Relaxed point defects in CuLi3O2 (Ibam)

Each is one defect in a periodic cell, named by the atoms that it adds and removes. Nearby atoms may have rearranged, and its site needn't be the most stable one. Unless it was free, the lattice is the bulk crystal's, which may come from another functional.

One interstitial O atom (Cu16Li48O33, charge -2), loosely relaxed in r2SCAN:
97
Lattice="0 0 10.0164 0 9.3303 5.0082 -9.3701 0 5.0082" pbc="T T T"
Li -0.015 2.273 1.263
Cu -0.028 0.015 2.504
O -1.335 1.28 2.504
Li -0.015 2.272 3.746
Li -2.346 2.384 3.733
Li -7.023 0.004 3.755
Li -4.677 2.256 3.757
O -8.042 1.292 5.005
O -3.339 1.285 5.015
O -5.703 3.351 5.01
O -0.987 3.357 5.024
Cu -2.319 4.653 5.032
O -3.661 5.923 5.225
Li -4.688 2.273 6.246
Li -7.03 0.028 6.266
Li -2.294 0.045 6.251
Li -7.041 2.414 6.255
Li -2.336 2.411 6.265
Li -4.7 4.665 6.261
Li -0.011 4.655 6.252
Li -2.363 6.935 6.255
Li -0.032 7.062 6.259
Cu -4.694 0.108 7.511
O -6.078 1.316 7.511
O -1.273 1.353 7.512
O -8.323 3.327 7.512
O -3.69 3.353 7.512
Cu -7.039 4.659 7.511
Cu -2.355 4.663 7.51
O -5.754 5.985 7.508
O -1.009 5.957 7.51
O -3.349 8.075 7.509
Li -9.341 4.654 8.743
Li -4.705 7.071 8.743
Li -7.032 0.026 8.757
Li -2.293 0.043 8.778
Li -4.688 2.273 8.777
Li -7.042 2.413 8.767
Li -2.338 2.411 8.758
Li -4.701 4.664 8.759
Li -0.011 4.655 8.771
Li -7.051 6.936 8.761
Li -2.361 6.934 8.762
Li -0.027 7.061 8.762
Li -2.351 9.328 8.767
O -3.661 5.923 9.789
O -8.044 1.292 10.018
O -3.339 1.286 10.008
O -5.703 3.351 10.013
O -0.987 3.357 10
Cu -7.003 4.677 10.039
Cu -2.32 4.653 9.989
O -8.352 5.969 10.025
O -1.326 8.026 10.01
O -6.039 8.056 9.997
Cu -9.366 9.323 10.015
Cu -4.676 9.313 10.032
Li -7.109 6.994 11.248
Li -7.023 0.004 11.268
Li -9.364 2.256 11.27
Li -4.676 2.254 11.267
Li -7.025 2.406 11.271
Li -2.345 2.384 11.289
Li -0.031 7.042 11.266
Li -4.482 4.71 11.363
Li -4.697 6.926 11.361
Li -2.473 6.852 11.377
Cu -9.36 0.015 12.52
Cu -4.694 0.017 12.518
O -6.045 1.284 12.519
O -3.602 3.161 12.52
O -8.375 3.31 12.52
Cu -2.21 4.549 12.518
Cu -7.151 4.668 12.52
O -3.613 5.892 12.513
O -0.805 5.877 12.519
O -6.098 6.107 12.517
O -8.091 8.092 12.52
O -3.234 8.394 12.523
Li -4.685 6.946 13.647
Li -4.482 4.723 13.675
Li -2.466 6.845 13.651
Li -9.365 2.256 13.77
Li -7.026 2.406 13.767
Li -7.103 6.994 13.791
Li -0.028 7.041 13.772
Cu -7.003 4.677 15
O -8.351 5.968 15.014
O -1.323 8.027 15.031
O -6.041 8.06 15.041
Cu -9.369 9.321 15.025
Cu -4.676 9.315 15.005
Li -9.341 4.654 16.295
Li -7.053 6.936 16.277
Li -4.71 7.071 16.28
Li -2.349 9.329 16.274
O -8.033 8.061 17.528

One interstitial O atom (Cu16Li48O33, charge -1, atomic moments summing to 0.9 μB), loosely relaxed in r2SCAN:
97
Lattice="0 0 10.0164 0 9.3303 5.0082 -9.3701 0 5.0082" pbc="T T T"
Cu -0.024 0.014 2.503
O -1.328 1.295 2.503
Li -4.672 2.252 3.759
Li -2.338 2.338 3.77
O -8.046 1.298 5.003
O -3.347 1.28 5.02
O -5.687 3.37 4.995
O -1.005 3.37 4.977
Cu -2.329 4.659 5.046
O -3.659 5.935 5.202
Li -4.69 2.278 6.25
Li -7.035 0.03 6.264
Li -2.315 0.03 6.26
Li -9.366 2.256 6.264
Li -0.001 2.264 6.254
Li -7.036 2.421 6.25
Li -2.348 2.402 6.271
Li -4.697 4.676 6.268
Li -0.006 4.665 6.257
Li -2.361 6.936 6.261
Li -0.026 7.065 6.259
Cu -4.708 0.098 7.51
O -6.072 1.331 7.51
O -1.287 1.345 7.512
O -8.345 3.346 7.512
O -3.682 3.364 7.512
Cu -7.035 4.662 7.511
Cu -2.349 4.662 7.511
O -5.745 5.98 7.508
O -1.013 5.955 7.51
O -3.35 8.073 7.51
Li -4.703 7.075 8.741
Li -7.036 0.029 8.758
Li -2.315 0.027 8.766
Li -9.366 2.256 8.759
Li -4.69 2.278 8.773
Li -0.003 2.263 8.769
Li -7.037 2.42 8.771
Li -2.35 2.402 8.753
Li -9.299 4.658 8.775
Li -4.698 4.675 8.753
Li -0.006 4.666 8.765
Li -7.048 6.939 8.76
Li -2.359 6.936 8.758
Li -0.023 7.065 8.761
Li -2.352 9.312 8.771
O -3.66 5.934 9.815
O -8.047 1.298 10.018
O -3.348 1.28 10.002
O -5.687 3.369 10.028
O -1.005 3.371 10.046
Cu -6.999 4.682 10.037
Cu -2.329 4.659 9.976
O -8.353 5.964 10.022
O -1.329 8.023 10.022
O -6.034 8.05 10.001
Cu -4.683 9.316 10.028
Cu -0.002 9.323 10.019
Li -7.026 0.007 11.265
Li -4.672 2.251 11.264
Li -2.339 2.339 11.252
Li -7.026 2.411 11.273
Li -4.555 4.706 11.326
Li -2.465 6.878 11.343
Li -7.091 6.992 11.253
Li -4.688 6.963 11.329
Li -0.033 7.043 11.264
Cu -9.367 0.014 12.519
Cu -4.691 0.016 12.518
O -6.029 1.298 12.519
O -3.554 3.186 12.521
O -8.382 3.336 12.52
Cu -2.242 4.561 12.519
Cu -7.125 4.68 12.519
O -3.563 5.816 12.517
O -0.86 5.84 12.52
O -6.016 6.101 12.513
O -8.086 8.083 12.518
O -3.284 8.315 12.521
Li -4.553 4.71 13.713
Li -2.46 6.874 13.691
Li -4.678 6.97 13.692
Li -7.027 0.006 13.772
Li -7.026 2.411 13.764
Li -7.085 6.991 13.781
Li -0.032 7.043 13.774
Cu -6.999 4.681 15.001
O -8.352 5.965 15.015
O -1.328 8.023 15.018
O -6.035 8.052 15.036
Cu -4.683 9.316 15.009
Cu -0.001 9.323 15.02
Li -9.299 4.657 16.264
Li -7.049 6.939 16.275
Li -4.705 7.075 16.287
Li -2.351 9.312 16.269
O -8.053 8.047 17.526

O in place of one Li atom (Cu16Li47O33, charge -1), loosely relaxed in r2SCAN:
96
Lattice="0 0 10.0164 0 9.3303 5.0082 -9.3701 0 5.0082" pbc="T T T"
Cu -4.63 0.004 2.483
O -1.444 1.184 2.849
Li -4.715 2.282 3.756
Li -0.069 2.296 3.808
Li -2.447 2.423 3.781
Li -0.048 4.691 3.753
Cu -4.775 0.003 5.03
O -5.754 3.383 4.965
O -1.062 3.41 5.03
Cu -2.381 4.702 5.029
O -3.463 1.297 5.073
Li -7.508 2.257 6.144
Li -0.003 2.327 6.23
Li -0.041 4.724 6.233
Li -2.403 0.014 6.304
O -8.793 0.864 6.334
Li -4.868 2.287 6.277
Li -2.435 2.41 6.296
Li -4.719 4.668 6.267
Li -2.348 7.013 6.276
Li -0.017 7.131 6.284
O -6.061 1.268 7.512
O -1.342 1.299 7.469
O -3.724 3.392 7.51
Cu -7.078 4.662 7.505
Cu -2.381 4.678 7.522
O -5.729 5.949 7.515
O -1.05 5.989 7.516
O -8.468 3.439 7.56
O -3.381 7.992 7.571
Cu -0.042 9.315 7.797
Li -7.083 2.401 8.675
Li -0.008 4.707 8.723
Li -2.371 0.005 8.77
Li -4.696 2.25 8.758
Li -4.706 4.648 8.769
Li -7.068 6.907 8.769
Li -2.366 6.902 8.789
Li -4.712 7.047 8.785
Li -0.02 7.02 8.809
Li -2.31 2.398 8.878
Li -2.462 9.299 8.873
O -3.361 1.24 9.937
O -0.941 3.457 9.905
O -8.081 1.269 10.012
O -5.697 3.394 9.974
Cu -2.353 4.642 10.04
Cu -7.043 4.68 9.996
O -3.695 5.945 10.047
O -8.38 5.988 10.026
O -6.071 8.014 10.021
O -1.362 8.013 10.067
Cu -0.044 9.303 10.101
Li -7.004 0.008 11.234
Li -4.367 2.309 11.246
Li -6.907 2.397 11.153
Li -0.01 4.641 11.237
Li -2.303 0.227 11.3
Li -4.712 4.673 11.297
Li -7.057 6.929 11.295
Li -2.367 6.912 11.304
Li -0.013 7.03 11.301
Li -4.702 7.073 11.281
Li -7.121 9.281 11.356
Li -0.65 2.315 11.453
O -5.886 1.32 12.371
O -8.362 3.481 12.384
Cu -9.369 0.007 12.468
Cu -7.034 4.736 12.483
Cu -2.367 4.657 12.525
O -5.712 6.017 12.541
O -1.045 5.971 12.538
O -3.367 8.043 12.534
Cu -4.714 9.327 12.529
O -3.763 3.482 12.634
O -8.098 7.968 12.643
Li -6.951 2.481 13.537
Li -9.355 2.394 13.635
Li -4.726 4.701 13.794
Li -7.041 6.915 13.82
Li -2.351 6.951 13.797
Li -4.698 7.091 13.787
Li -0.024 7.071 13.78
Li -7.02 9.314 13.795
O -8.018 1.242 14.198
Cu -9.305 0.105 14.763
Cu -7.074 4.642 15.019
O -8.376 5.957 15.046
O -3.691 6.009 15.043
O -6.041 8.03 15.049
O -1.281 8.114 15.039
Cu -4.692 9.307 15.02
Li -7.041 6.911 16.276
Li -4.7 7.064 16.307
O -8.058 8.006 17.482
Li -6.905 9.267 18.628

O in place of one Li atom (Cu16Li47O33, charge -2, atomic moments summing to 1 μB), relaxed in r2SCAN:
96
Lattice="0 0 10.0164 0 9.3303 5.0082 -9.3701 0 5.0082" pbc="T T T"
Cu -4.627 0.001 2.492
Cu -0.016 -0.001 2.642
O -1.464 1.207 2.738
Li -2.463 2.404 3.72
Li -0.076 2.274 3.756
Li -0.056 4.704 3.776
Cu -4.76 0.006 5.028
O -3.462 1.311 5.045
O -5.813 3.324 5.02
O -1.065 3.402 5.016
Cu -2.395 4.682 5.025
O -1.337 8.061 5.043
Li -0.051 4.714 6.239
Li -2.351 0.009 6.3
O -8.545 1.057 6.282
Li -4.81 2.272 6.292
Li -2.418 2.406 6.266
Li -4.727 4.671 6.291
Li -2.354 6.994 6.29
Li -0.024 7.116 6.277
Li -7.308 2.379 6.367
O -1.42 1.314 7.45
Cu -4.687 0.003 7.534
O -3.732 3.402 7.518
Cu -7.054 4.709 7.537
Cu -2.38 4.675 7.524
O -5.691 5.957 7.522
O -1.052 5.98 7.516
O -5.999 1.306 7.583
O -8.427 3.499 7.639
O -3.39 7.98 7.572
Li -0.071 2.38 8.585
Li -0.011 4.726 8.733
Li -2.343 0.009 8.755
Li -4.702 2.262 8.78
Li -7.076 2.416 8.76
Li -2.349 2.396 8.848
Li -4.7 4.658 8.791
Li -7.068 6.897 8.768
Li -2.359 6.905 8.792
Li -4.702 7.051 8.79
Li -0.019 7.076 8.779
Li -2.396 9.302 8.83
O -3.381 1.244 9.93
O -0.95 3.471 9.9
O -8.056 1.289 10.019
O -5.685 3.407 10.009
Cu -2.36 4.643 10.046
Cu -7.043 4.685 10.022
O -8.388 5.985 10.026
O -6.052 8.012 10.021
O -1.377 8.009 10.047
O -3.704 5.942 10.056
Cu -0.038 9.316 10.066
Li -9.363 2.296 11.224
Li -6.9 2.393 11.19
Li -2.333 0.212 11.29
Li -4.354 2.308 11.265
Li -4.721 4.674 11.318
Li -0.013 4.656 11.266
Li -7.061 6.93 11.287
Li -2.357 6.918 11.3
Li -4.699 7.071 11.292
Li -0.015 7.072 11.299
Li -0.581 2.282 11.376
Li -7.068 9.291 11.388
O -5.868 1.332 12.391
O -8.381 3.497 12.385
Cu -9.357 0.026 12.479
Cu -7.04 4.731 12.502
Cu -2.38 4.658 12.53
O -1.052 5.96 12.534
O -3.375 8.018 12.534
O -5.706 6.004 12.551
O -8.064 7.949 12.59
O -3.793 3.497 12.655
Li -7.049 2.4 13.579
Li -4.754 2.285 13.779
Li -4.749 4.704 13.812
Li -7.048 6.917 13.804
Li -2.354 6.942 13.804
Li -4.703 7.089 13.793
Li -0.019 7.102 13.755
Li -7.053 9.327 13.798
O -8.206 1.092 13.874
Cu -9.358 0.068 14.9
Cu -7.101 4.625 15.029
O -8.38 5.96 15.028
O -6.046 8.023 15.045
Cu -4.709 9.308 15.028
O -3.722 5.977 15.05
Li -7.047 6.901 16.261
Li -4.702 7.072 16.309
Li -7.046 9.325 16.27
O -8.045 7.931 17.473
Li -6.933 9.204 18.629

O in place of one Cu atom (Cu15Li48O33, charge -1), relaxed in r2SCAN:
96
Lattice="0 0 10.0164 0 9.3303 5.0082 -9.3701 0 5.0082" pbc="T T T"
Cu -4.679 0.002 2.508
O -1.32 1.291 2.51
Li -4.668 2.269 3.756
Li -2.327 2.386 3.756
Cu -4.7 0.008 5.008
O -3.354 1.291 5.007
O -7.925 1.389 5.011
O -5.635 3.421 5.008
O -1.013 3.382 5.008
Cu -2.356 4.656 5.008
O -0.518 8.796 5.021
Li -7.139 0.059 6.188
Li -9.291 2.131 6.174
Li -6.983 2.424 6.243
Li -0.016 7.211 6.197
Li -2.222 9.31 6.205
Li -4.668 2.27 6.26
Li -2.328 2.384 6.261
Li -4.679 4.667 6.257
Li -2.433 6.822 6.366
Cu -9.358 0.009 7.515
Cu -4.681 0.002 7.508
O -5.98 1.32 7.534
O -1.322 1.287 7.507
O -8.347 3.388 7.521
O -3.655 3.364 7.519
Cu -2.323 4.644 7.526
Cu -7.024 4.676 7.515
O -5.695 5.963 7.515
O -1.018 5.959 7.522
O -3.373 8.016 7.547
Li -7.022 0.018 8.748
Li -9.361 2.279 8.746
Li -4.665 2.263 8.769
Li -7.018 2.413 8.762
Li -2.301 2.374 8.765
Li -9.366 4.721 8.762
Li -4.679 4.666 8.765
Li -2.34 6.926 8.788
Li -7.041 6.961 8.762
Li -4.691 7.069 8.771
Li -2.335 9.321 8.755
Cu -9.359 0.006 10.015
O -8.026 1.311 10.018
O -3.331 1.285 10.015
O -1.005 3.343 10.016
O -5.691 3.397 10.016
Cu -2.332 4.64 10.016
Cu -7.032 4.693 10.017
O -3.66 5.942 10.016
O -8.371 5.99 10.017
O -6.016 8.032 10.017
O -1.324 8.031 10.016
Li -2.341 6.925 11.241
Li -7.021 0.019 11.287
Li -9.361 2.28 11.288
Li -4.665 2.263 11.264
Li -7.018 2.413 11.272
Li -2.301 2.375 11.267
Li -9.367 4.721 11.271
Li -4.681 4.665 11.267
Li -7.039 6.962 11.273
Li -4.692 7.068 11.261
Li -2.336 9.32 11.275
Cu -9.36 0.006 12.516
O -5.981 1.319 12.501
O -8.348 3.387 12.514
O -3.657 3.364 12.514
Cu -2.324 4.643 12.506
Cu -7.026 4.674 12.519
O -5.696 5.962 12.517
O -1.018 5.957 12.508
O -8.033 8.048 12.526
O -3.375 8.015 12.482
Li -2.435 6.82 13.66
Li -7.142 0.058 13.849
Li -6.984 2.424 13.792
Li -9.356 4.607 13.775
Li -4.679 4.666 13.776
Li -7.038 6.945 13.772
Li -9.367 7.058 13.761
Li -4.713 7.075 13.778
Li -0.02 7.214 13.841
Li -2.23 9.307 13.82
Li -9.292 2.127 13.863
Cu -7.001 4.678 15.025
O -3.711 5.93 15.024
O -8.351 5.952 15.025
O -1.661 7.794 15.018
O -6.008 8.04 15.025
Cu -4.665 9.327 15.024
Li -9.356 4.608 16.276
Li -7.039 6.945 16.279
Li -9.368 7.058 16.289
Li -4.713 7.075 16.27
O -8.035 8.046 17.525

O in place of one Cu atom (Cu15Li48O33, charge -3), relaxed in r2SCAN:
96
Lattice="0 0 10.0164 0 9.3303 5.0082 -9.3701 0 5.0082" pbc="T T T"
O -1.292 1.225 2.631
Li -0.002 2.275 3.715
Li -2.357 2.383 3.678
Li -7.09 0.05 3.846
Li -4.677 2.283 3.75
Li -0.006 4.697 3.762
O -3.42 1.31 4.944
Cu -4.727 0 5.004
O -7.652 1.371 5.032
O -1.004 3.425 4.966
O -5.641 3.459 5.007
Cu -2.382 4.673 5.005
O -1.437 7.617 5.029
Li -9.247 1.773 5.998
Li -1.796 9.204 6.01
Li -7.032 0.065 6.231
Li -4.698 2.268 6.24
Li -0.008 2.284 6.243
Li -2.371 2.409 6.165
Li -4.7 4.672 6.249
Li -0.098 7.074 6.215
Li -6.97 2.461 6.295
Li -0.016 4.686 6.267
Li -2.456 6.841 6.283
O -1.346 1.262 7.141
O -3.733 3.417 7.444
Cu -4.641 0.001 7.541
Cu -2.338 4.613 7.53
Cu -7.033 4.687 7.536
O -5.738 5.996 7.535
Cu -4.654 9.323 7.498
Cu -0.039 0.024 7.579
O -5.961 1.314 7.565
O -8.312 3.369 7.557
O -0.992 5.899 7.568
O -3.413 7.944 7.578
Li -4.643 2.324 8.746
Li -2.363 9.293 8.708
Li -7.01 0.02 8.791
Li -2.08 2.072 8.784
Li -7.004 2.407 8.789
Li -4.696 4.686 8.762
Li -2.366 6.889 8.781
Li -7.073 6.962 8.803
Li -0.023 7.035 8.799
Li -4.722 7.073 8.791
O -0.978 0.939 9.812
Cu -4.73 0.012 10.031
O -8.024 1.299 10.024
O -3.587 1.41 9.978
O -5.712 3.422 10.02
O -0.956 3.564 10.005
Cu -7.037 4.694 10.033
Cu -2.379 4.685 10.016
O -3.739 5.95 10.034
O -8.352 5.971 10.041
O -6.019 8.002 10.046
O -1.353 7.998 10.019
Cu -0.01 9.321 10.079
Li -2.045 2.104 10.962
Li -2.379 9.309 11.228
Li -7.044 0.032 11.322
Li -4.621 2.314 11.263
Li -7.001 2.408 11.275
Li -4.702 4.681 11.284
Li -2.352 6.897 11.278
Li -7.064 6.954 11.285
Li -4.714 7.075 11.286
Li -0.017 7.051 11.314
O -5.958 1.322 12.485
O -8.334 3.358 12.514
Cu -2.339 4.621 12.495
Cu -7.041 4.675 12.534
O -0.996 5.905 12.5
O -5.731 5.982 12.539
O -8.02 8.032 12.529
O -3.38 7.967 12.511
O -3.734 3.425 12.565
Cu -9.333 9.291 12.612
Li -6.909 2.44 13.798
Li -9.361 4.617 13.779
Li -4.698 4.681 13.79
Li -2.421 6.799 13.779
Li -7.045 6.948 13.797
Li -4.714 7.076 13.801
Li -0.088 7.115 13.865
Li -2.096 9.127 13.926
Li -9.191 2.066 13.958
Cu -7.012 4.705 15.041
O -3.796 5.9 15.038
O -8.322 6.009 15.056
O -6.043 8.025 15.056
Li -9.357 4.562 16.297
Li -7.062 6.966 16.319
Li -4.729 7.072 16.291
O -8.064 8.064 17.611

O in place of one Cu atom (Cu15Li48O33, charge -2, atomic moments summing to 0.9 μB), relaxed in r2SCAN:
96
Lattice="0 0 10.0164 0 9.3303 5.0082 -9.3701 0 5.0082" pbc="T T T"
O -1.294 1.243 2.616
Li -0.001 2.283 3.715
Li -2.349 2.384 3.708
Li -7.087 0.042 3.837
Li -4.674 2.269 3.751
O -7.765 1.343 5.02
O -3.402 1.299 4.959
O -5.643 3.428 5.008
O -1 3.414 4.974
Cu -2.37 4.666 5.005
O -1.405 7.712 5.019
Li -9.306 1.884 6.041
Li -1.965 9.239 6.068
Li -7.057 0.054 6.221
Li -4.689 2.259 6.249
Li -0.001 2.292 6.242
Li -2.352 2.402 6.172
Li -0.075 7.102 6.212
Li -6.995 2.435 6.276
Li -4.684 4.656 6.254
Li -0.002 4.698 6.267
Li -2.41 6.856 6.277
O -1.325 1.264 7.195
Cu -0.023 0.011 7.522
O -8.315 3.367 7.547
O -3.691 3.376 7.475
Cu -2.33 4.618 7.525
Cu -7.02 4.676 7.531
O -5.714 5.983 7.532
Cu -4.655 9.322 7.502
O -5.971 1.303 7.554
O -0.998 5.91 7.557
O -3.385 7.971 7.556
Li -2.181 2.166 8.739
Li -2.362 9.304 8.721
Li -7.012 0.012 8.775
Li -4.658 2.304 8.759
Li -7.013 2.403 8.779
Li -9.364 4.696 8.77
Li -4.686 4.679 8.768
Li -7.059 6.95 8.799
Li -2.351 6.901 8.774
Li -0.011 7.03 8.785
Li -4.705 7.071 8.784
O -1.046 0.966 9.847
Cu -4.71 0.002 10.03
O -8.028 1.285 10.028
O -3.527 1.387 9.999
O -5.703 3.404 10.02
O -0.964 3.494 10.016
Cu -7.027 4.682 10.031
Cu -2.363 4.675 10.016
O -8.346 5.97 10.037
O -3.708 5.951 10.029
O -6.015 8.004 10.041
O -1.334 8.008 10.024
Cu -4.715 9.325 10.013
Cu -0.001 9.319 10.054
Li -2.172 2.236 11.117
Li -2.375 9.317 11.233
Li -7.027 0.024 11.313
Li -4.649 2.297 11.266
Li -7.011 2.404 11.278
Li -4.69 4.673 11.279
Li -7.052 6.943 11.284
Li -2.345 6.905 11.281
Li -0.011 7.03 11.304
Li -4.702 7.068 11.281
O -5.967 1.31 12.491
O -8.339 3.359 12.518
O -3.692 3.386 12.538
Cu -2.33 4.624 12.503
Cu -7.031 4.665 12.534
O -0.998 5.912 12.506
O -5.711 5.968 12.534
O -8.032 8.03 12.522
O -3.366 7.985 12.52
Cu -4.652 9.325 12.54
Cu -9.347 9.3 12.594
Li -6.944 2.42 13.799
Li -9.356 4.614 13.782
Li -4.684 4.664 13.787
Li -2.389 6.818 13.782
Li -7.038 6.937 13.791
Li -4.7 7.061 13.796
Li -9.246 2.102 13.922
Li -0.066 7.117 13.86
Li -2.16 9.148 13.888
Cu -7.002 4.688 15.039
O -3.763 5.9 15.037
O -8.327 5.985 15.048
O -6.032 8.024 15.049
Li -9.346 4.557 16.296
Li -7.046 6.95 16.31
Li -4.706 7.06 16.289
O -8.067 8.062 17.603

Li in place of one O atom (Cu16Li49O31, charge -1), relaxed in r2SCAN:
96
Lattice="0 0 10.0164 0 9.3303 5.0082 -9.3701 0 5.0082" pbc="T T T"
Li -0.483 2.318 1.605
O -1.581 1.294 2.634
Li -0.037 4.734 3.743
Li -4.743 2.225 3.759
Li -0.042 2.219 3.766
Li -2.437 2.399 3.829
O -5.753 3.316 5.007
O -1.02 3.386 4.984
Cu -2.358 4.654 5.004
O -3.446 1.306 5.061
Li -0.033 2.253 6.192
Li -0.02 4.742 6.223
Li -2.324 6.929 6.236
Li 0.001 7.223 6.21
Li -2.289 0.004 6.291
Li -4.739 2.241 6.281
Li -2.41 2.4 6.261
Li -4.685 4.635 6.267
Li -2.121 9.289 6.251
Li -7.122 2.081 6.535
Cu -9.071 0.212 7.201
O -1.422 1.311 7.432
O -8.449 3.439 7.378
O -3.697 3.382 7.525
Cu -7.047 4.638 7.472
Cu -2.352 4.667 7.509
O -5.685 5.897 7.505
O -1.026 5.965 7.505
O -3.353 7.956 7.531
Cu -4.602 9.309 7.482
O -5.905 1.257 7.629
Li -0.251 2.4 8.442
Li -6.883 9.139 8.601
Li -2.442 2.347 8.734
Li -7.05 6.85 8.743
Li -7.006 2.348 8.824
Li -4.688 2.254 8.789
Li -4.697 4.646 8.756
Li -2.308 6.918 8.755
Li -4.667 7.022 8.754
Li -2.335 9.314 8.755
Cu -9.365 0.009 9.981
O -8.051 1.301 10.01
O -3.382 1.319 10.008
O -5.731 3.358 10.007
O -0.938 3.412 9.99
Cu -7.061 4.642 9.98
Cu -2.323 4.631 10.015
O -3.659 5.907 10.012
O -8.367 5.951 9.984
O -5.978 7.934 10.008
O -1.307 8.046 10.003
Cu -4.709 9.292 10.024
Li -7.074 2.381 11.242
Li -4.776 2.258 11.251
Li -4.694 4.652 11.262
Li -0.071 4.894 11.309
Li -7.038 6.805 11.264
Li -2.312 6.928 11.258
Li -4.655 7.028 11.271
Li -2.613 2.298 11.406
Li -6.887 9.022 11.414
O -5.944 1.259 12.429
O -8.38 3.444 12.442
O -3.748 3.395 12.525
Cu -7.012 4.668 12.493
Cu -2.379 4.665 12.518
O -5.632 5.904 12.52
O -1.049 5.98 12.519
O -3.321 7.98 12.498
O -7.966 7.841 12.572
Cu -4.59 9.297 12.554
Cu -9.158 0.189 12.765
Li -7.093 2.271 13.555
Li -9.356 4.815 13.698
Li -9.322 7.148 13.714
Li -4.684 4.638 13.756
Li -6.975 6.88 13.784
Li -2.32 6.93 13.786
Li -4.652 7.036 13.768
Li -0.018 7.216 13.826
Li -7.034 9.267 13.771
Li -2.158 9.293 13.822
Cu -8.639 0.758 15.016
Cu -6.973 4.687 14.991
O -8.34 5.943 15.04
O -3.711 5.9 15.026
O -5.977 8.001 15.029
O -1.346 7.999 15.018
Cu -4.642 9.294 15.029
Li -8.542 3.117 15.354
Li -7.004 6.904 16.267
Li -4.666 7.032 16.284
Li -9.34 7.2 16.322
Li -7.029 9.3 16.256
O -7.994 7.947 17.476

Li in place of one O atom (Cu16Li49O31, charge -3), loosely relaxed in r2SCAN:
96
Lattice="0 0 10.0164 0 9.3303 5.0082 -9.3701 0 5.0082" pbc="T T T"
Li -2.098 0.046 1.246
Li -0.419 2.319 1.56
Cu -4.607 0.005 2.474
O -1.616 1.408 2.652
Li -2.367 0.081 3.752
Li -0.119 2.255 3.762
Li -2.575 2.484 3.795
Cu -4.758 0.018 5.012
Cu -0.017 0.048 4.991
O -3.532 1.395 5.031
O -6.512 2.198 5.049
O -1.001 3.451 4.989
Cu -2.296 4.749 5.002
Li -0.124 2.269 6.219
Li -2.568 2.479 6.249
Li -2.302 7.01 6.237
Li -2.35 0.086 6.261
Li -5.014 2.254 6.254
Li -4.513 4.885 6.359
Li -7.305 1.891 6.666
Cu -9.06 0.151 7.273
O -1.551 1.406 7.362
O -8.402 3.421 7.418
Cu -6.916 4.579 7.363
Cu -4.599 0.001 7.547
Cu -2.317 4.7 7.524
O -1.002 6.001 7.491
O -3.319 8.025 7.539
O -3.718 3.464 7.551
O -5.606 5.937 7.606
O -5.941 1.238 7.759
Li -0.34 2.367 8.454
Li -2.495 2.396 8.7
Li -9.334 4.737 8.735
Li -6.997 6.791 8.694
Li -6.925 9.05 8.65
Li -2.094 0.041 8.775
Li -4.712 2.296 8.793
Li -4.664 4.69 8.784
Li -2.277 6.979 8.757
Li -4.625 7.077 8.776
Li -7.034 2.365 8.857
Cu -4.632 0.007 10.018
O -8.094 1.334 10.018
O -3.375 1.376 10.016
O -5.713 3.381 10.021
O -0.881 3.408 10.006
Cu -7.034 4.653 10.001
Cu -2.244 4.663 10.012
O -3.585 5.947 10.003
O -8.338 5.953 9.997
O -5.975 7.933 9.999
O -1.363 8.142 10.007
Li -7.09 2.38 11.23
Li -4.661 4.688 11.238
Li -4.614 7.08 11.236
Li -9.329 7.213 11.226
Li -4.762 2.29 11.268
Li -9.326 4.738 11.271
Li -6.98 6.756 11.32
Li -2.275 6.981 11.261
Li -6.933 8.985 11.34
Li -2.569 2.391 11.37
O -5.978 1.231 12.33
O -5.574 5.946 12.404
O -8.379 3.428 12.509
O -3.739 3.471 12.491
Cu -2.332 4.703 12.502
O -1.013 6.006 12.532
O -3.302 8.035 12.481
O -7.914 7.797 12.612
Cu -6.896 4.587 12.651
Cu -9.091 0.181 12.77
Li -7.323 1.976 13.445
Li -4.519 4.891 13.659
Li -5.021 2.258 13.819
Li -9.293 4.84 13.75
Li -2.303 7.008 13.788
Li -9.305 7.145 13.75
Li -4.698 7.114 13.767
Li -7.002 9.175 13.778
Li -7.018 6.675 13.898
Cu -8.982 0.533 15.031
Cu -6.282 4.205 15.007
O -8.51 5.989 15.032
O -3.56 6.085 15.021
O -5.959 8.019 15.023
O -1.31 8.041 15.021
Li -8.291 3.066 15.198
Li -7.024 6.694 16.154
Li -9.346 4.87 16.29
Li -4.697 7.114 16.267
Li -9.31 7.169 16.288
Li -7.015 9.196 16.257
O -7.934 7.848 17.414
Li -9.335 7.23 18.814
